Relaxed surfaces of BaZn2O3 (Cmc21)

Miller indices refer to the conventional cell with roughly a = 10.5 Å, b = 6.0 Å, c = 5.6 Å. A slab's termination, or an adsorbate's site, needn't be the most stable one. Unless it was free, the lattice is the bulk crystal's, which may come from another functional.

A (110) slab (4 Ba, 12 O and 8 Zn atoms), relaxed in PBEsol:
24
Lattice="5.558 0 0 0 6.0669 0 0 0 24.6862" pbc="T T F"
O 3.531 1.32 7.907
Ba 2.834 4.978 7.961
Zn 5.34 1.088 8.262
O 0.41 5.376 8.48
O 0.863 2.304 9.244
Zn 2.796 2.02 9.574
Zn 0.033 3.973 9.801
O 3.632 3.781 10.044
O 2.978 0.817 11.129
Ba 0.15 0.832 11.351
Zn 2.828 4.938 11.431
O 0.91 4.459 11.521
O 3.689 4.616 13.165
Ba 2.929 2.175 13.335
Zn 0.049 4.136 13.255
O 0.199 2.19 13.557
O 0.853 5.293 14.643
Zn 2.812 5.101 14.885
Zn 0.017 0.987 15.112
O 3.642 0.704 15.442
O 3.189 3.698 16.207
Zn 2.561 1.919 16.424
Ba 0.055 4.096 16.726
O 0.752 1.687 16.779

A (010) slab (8 Ba, 24 O and 16 Zn atoms), relaxed in PBEsol:
48
Lattice="5.558 0 0 0 10.5233 0 0 0 26.4635" pbc="T T F"
O 0.864 2.149 7.914
O 0.864 8.375 7.914
Ba 2.759 5.262 8.291
Ba 5.482 0 8.843
Zn 2.484 1.838 8.751
Zn 2.484 8.686 8.751
O 0.39 5.262 8.989
Zn 0.049 3.371 9.133
Zn 0.049 7.153 9.133
O 2.901 0 9.151
O 3.666 3.161 9.413
O 3.666 7.362 9.413
O 0.997 2.943 10.871
O 0.997 7.581 10.871
Zn 2.858 3.429 11.257
Zn 2.858 7.094 11.257
O 0.121 0 11.661
Ba 2.797 0 11.725
Ba 0.174 5.262 11.853
O 2.996 5.262 11.891
Zn 0.053 1.901 12.18
Zn 0.053 8.623 12.18
O 3.731 2.267 12.539
O 3.731 8.256 12.539
O 0.952 2.267 13.924
O 0.952 8.256 13.924
Zn 2.832 1.901 14.283
Zn 2.832 8.623 14.283
O 0.217 5.262 14.573
Ba 2.953 5.262 14.61
Ba 0.018 0 14.739
O 2.9 0 14.802
Zn 0.079 3.429 15.206
Zn 0.079 7.094 15.206
O 3.776 2.943 15.592
O 3.776 7.581 15.592
O 0.887 3.161 17.051
O 0.887 7.362 17.051
O 0.122 0 17.312
Zn 2.828 3.371 17.33
Zn 2.828 7.153 17.33
O 3.169 5.262 17.474
Ba 2.703 0 17.621
Zn 5.263 1.838 17.713
Zn 5.263 8.686 17.713
Ba 5.538 5.262 18.172
O 3.643 2.149 18.549
O 3.643 8.375 18.549

A (100) slab (4 Ba, 12 O and 8 Zn atoms), relaxed in PBEsol with the first 10 atoms held:
24
Lattice="5.558 0 0 0 6.0406 0 0 0 24.4519" pbc="T T F"
Ba 2.85 1.26 11.29
O 0.164 1.376 11.29
O 2.943 4.665 11.29
Ba 0.071 4.78 11.29
Zn 0.014 1.992 13.162
Zn 2.793 4.049 13.162
O 3.664 2.311 13.499
O 0.885 3.729 13.499
O 0.885 0.709 14.343
O 3.664 5.332 14.343
Zn 2.789 0.864 8.126
Zn 0.01 5.176 8.126
O 0.932 0.77 8.175
O 3.711 5.271 8.175
O 3.66 2.263 9.072
O 0.881 3.778 9.072
Zn 0.026 2.03 9.331
Zn 2.805 4.01 9.331
Zn 2.807 1.067 14.727
Zn 0.028 4.973 14.727
Ba 0.109 1.729 16.509
O 2.933 1.771 16.543
O 0.154 4.269 16.543
Ba 2.888 4.312 16.509

A (310) slab (8 Ba, 24 O and 16 Zn atoms), relaxed in PBEsol:
48
Lattice="5.558 0 0 0 10.4779 0 0 0 26.3986" pbc="T T F"
Ba 5.556 6.815 7.753
O 3.076 6.791 7.919
O 3.504 0.293 8.156
Zn 5.296 0.169 8.564
Zn 5.437 3.366 8.775
O 3.593 3.522 8.817
O 0.777 1.712 8.935
Zn 2.818 5.273 9.049
Zn 2.767 1.786 9.093
O 0.826 4.957 9.235
O 0.137 8.897 9.291
Ba 2.793 8.77 9.408
O 3.695 5.832 10.814
Zn 0.038 5.425 10.987
O 2.997 1.554 11.105
Zn 0.055 8.64 11.302
Ba 0.121 1.587 11.507
O 0.971 6.981 11.688
O 3.77 8.762 11.949
Zn 2.872 7.034 12.106
Zn 2.886 0.033 12.252
Ba 2.908 3.867 12.261
O 0.226 4.013 12.394
O 1.03 9.907 12.463
O 3.809 0.541 13.936
O 3.005 6.435 14.004
Ba 0.129 6.581 14.137
Zn 0.107 10.415 14.147
Zn 0.093 3.414 14.293
O 0.991 1.686 14.45
O 3.75 3.467 14.71
Ba 2.9 8.861 14.891
Zn 2.834 1.807 15.097
O 0.218 8.893 15.294
Zn 2.817 5.023 15.412
O 0.916 4.615 15.584
Ba 0.014 1.677 16.99
O 2.916 1.551 17.107
O 3.605 5.491 17.163
Zn 0.039 5.174 17.35
Zn 5.546 8.661 17.306
O 3.556 8.735 17.463
O 0.814 6.926 17.582
Zn 2.658 7.082 17.623
Zn 2.517 10.279 17.835
O 0.725 10.154 18.243
O 0.297 3.656 18.48
Ba 2.777 3.633 18.646
